Relaxed crystal structures

BiSbSe3 (Pnma), relaxed in HSE06+D3:
{"group": "Pnma", "cell": {"a": 11.439, "b": 3.997, "c": 11.38}, "sites": [["Bi", "4c", 0.0032, 0.25, 0.1678], ["Sb", "4c", 0.3458, 0.25, 0.9559], ["Se", "4c", 0.0565, 0.25, 0.6286], ["Se", "4c", 0.2145, 0.25, 0.3027], ["Se", "4c", 0.3708, 0.25, 0.5578]]}

Sb4Te3Se3 (Cm), relaxed in HSE06+D3:
{"group": "Cm", "cell": {"a": 19.38, "b": 4.09, "c": 7.084, "beta": 96.98}, "sites": [["Sb", "2a", 0, 0, 0], ["Sb", "2a", 0.1839, 0, 0.3876], ["Sb", "2a", 0.4964, 0, 0.4994], ["Sb", "2a", 0.6824, 0, 0.8984], ["Te", "2a", 0.4082, 0, 0.8083], ["Te", "2a", 0.7726, 0, 0.5898], ["Te", "2a", 0.9073, 0, 0.2982], ["Se", "2a", 0.0922, 0, 0.6971], ["Se", "2a", 0.261, 0, 0.0876], ["Se", "2a", 0.5903, 0, 0.198]]}

BiSbTeSe2 (R3m), relaxed in HSE06+D3:
{"group": "R3m", "cell": {"a": 4.112, "c": 28.516}, "sites": [["Bi", "3a", 0, 0, 0], ["Sb", "3a", 0, 0, 0.2048], ["Te", "3a", 0, 0, 0.8114], ["Se", "3a", 0, 0, 0.3878], ["Se", "3a", 0, 0, 0.6018]]}
